Relaxed surfaces of Co2ZnW (Fm-3m)

Miller indices refer to the conventional cell with roughly a = 5.8 Å. A slab's termination, or an adsorbate's site, needn't be the most stable one. Unless it was free, the lattice is the bulk crystal's, which may come from another functional.

A (110) slab (10 Co, 5 W and 5 Zn atoms, net moment 10.3 μB), relaxed in r2SCAN:
20
Lattice="4.1156 0 0 0 5.8204 0 0 0 22.9713" pbc="T T F"
Zn 0 0 7.269
Co 2.058 1.485 7.407
Co 2.058 4.336 7.407
W 0 2.91 7.476
W 2.058 0 9.385
Co 0 1.455 9.404
Co 0 4.365 9.404
Zn 2.058 2.91 9.469
Zn 0 0 11.486
Co 2.058 1.443 11.486
W 0 2.91 11.486
Co 2.058 4.377 11.486
Zn 2.058 2.91 13.502
W 2.058 0 13.586
Co 0 1.455 13.567
Co 0 4.365 13.567
W 0 2.91 15.495
Co 2.058 1.485 15.564
Co 2.058 4.336 15.564
Zn 0 0 15.702

A (111) slab (16 Co, 8 W and 8 Zn atoms, net moment 16.9 μB), relaxed in r2SCAN:
32
Lattice="4.1156 0 0 0 7.1285 0 0 0 28.1816" pbc="T T F"
Zn 0 7.12 7.477
Co 0 2.372 8.291
Co 2.058 5.896 8.305
W 2.058 1.161 9.026
W 0 4.764 9.121
Co 2.058 3.537 9.709
Co 0 7.125 9.96
Zn 0 2.39 10.753
Zn 2.058 5.908 10.76
Co 2.058 1.172 11.538
Co 0 4.754 11.583
W 0 0.005 12.427
W 2.058 3.556 12.384
Co 2.058 5.924 13.244
Co 0 2.39 13.268
Zn 2.058 1.186 14.072
Zn 0 4.755 14.109
Co 0 0.016 14.937
Co 2.058 3.551 14.914
W 0 2.385 15.797
W 2.058 5.935 15.755
Co 2.058 1.186 16.598
Co 0 4.768 16.643
Zn 0 0.033 17.422
Zn 2.058 3.551 17.428
Co 2.058 5.944 18.222
Co 0 2.404 18.473
W 2.058 1.177 19.061
W 0 4.779 19.155
Co 0 0.044 19.877
Co 2.058 3.568 19.891
Zn 2.058 5.949 20.705

A (331) slab (32 Co, 16 W and 16 Zn atoms, net moment 30.5 μB), relaxed in r2SCAN:
64
Lattice="4.1156 0 0 0 17.9396 0 0 0 25.4223" pbc="T T F"
Zn 0 17.876 7.463
Co 0 7.467 7.746
Co 2.058 16.388 7.796
W 2.058 6.137 8.201
W 0 15.114 8.169
Co 0 4.721 8.375
Co 2.058 13.665 8.437
Zn 2.058 3.21 8.585
Zn 0 12.218 8.631
Co 2.058 10.838 9.112
Co 0 1.818 9.165
W 2.058 0.485 9.263
W 0 9.486 9.436
Co 2.058 8.116 9.524
Co 0 16.958 9.743
Zn 0 6.631 10.074
Zn 2.058 15.551 10.116
Co 2.058 5.142 10.346
Co 0 14.128 10.378
W 0 3.747 10.667
W 2.058 12.716 10.69
Co 2.058 2.356 11.01
Co 0 11.332 11.089
Zn 0 0.924 11.414
Zn 2.058 9.912 11.412
Co 0 8.536 11.702
Co 2.058 17.48 11.683
W 2.058 7.08 11.991
W 0 16.045 12.078
Co 0 5.664 12.354
Co 2.058 14.62 12.408
Zn 2.058 4.242 12.691
Zn 0 13.225 12.732
Co 0 2.847 13.015
Co 2.058 11.804 13.069
W 2.058 1.423 13.344
W 0 10.387 13.431
Co 2.058 8.932 13.72
Co 0 17.928 13.739
Zn 0 7.556 14.01
Zn 2.058 16.544 14.009
Co 2.058 6.135 14.334
Co 0 15.112 14.412
W 0 4.751 14.733
W 2.058 13.721 14.756
Co 2.058 3.34 15.044
Co 0 12.326 15.077
Zn 0 1.916 15.306
Zn 2.058 10.836 15.348
Co 2.058 0.509 15.679
Co 0 9.352 15.899
W 2.058 7.982 15.986
W 0 16.983 16.159
Co 0 6.629 16.311
Co 2.058 15.65 16.257
Zn 2.058 5.25 16.791
Zn 0 14.257 16.837
Co 0 3.802 16.985
Co 2.058 12.746 17.047
W 0 11.331 17.221
W 2.058 2.353 17.254
Co 0 1.08 17.626
Co 2.058 10 17.676
Zn 2.058 17.531 17.96

A (211) slab (18 Co, 9 W and 9 Zn atoms, net moment 12.9 μB), relaxed in r2SCAN:
36
Lattice="4.1156 0 0 0 10.0812 0 0 0 24.2446" pbc="T T F"
Co 0 4.231 7.446
Zn 0 6.852 7.386
Co 0 9.369 7.535
W 0 1.71 7.555
Co 2.058 0.812 8.5
Zn 2.058 3.347 8.47
Co 2.058 5.883 8.514
W 2.058 8.379 8.53
W 0 5.071 9.693
Zn 0 0.032 9.826
Co 0 2.55 9.75
Co 0 7.595 9.765
W 2.058 1.683 10.942
Co 2.058 4.186 10.923
Zn 2.058 6.705 10.923
Co 2.058 9.23 10.913
Co 0 0.846 12.139
Zn 0 3.36 12.122
Co 0 5.875 12.105
W 0 8.401 12.122
Zn 2.058 0.015 13.322
Co 2.058 2.535 13.322
W 2.058 5.037 13.303
Co 2.058 7.572 13.332
Zn 0 6.689 14.419
Co 0 4.171 14.494
Co 0 9.207 14.479
W 0 1.65 14.552
Co 2.058 0.838 15.731
Co 2.058 5.908 15.744
W 2.058 8.423 15.715
Zn 2.058 3.373 15.775
W 0 5.01 16.69
Co 0 7.433 16.71
Co 0 2.49 16.798
Zn 0 9.95 16.859
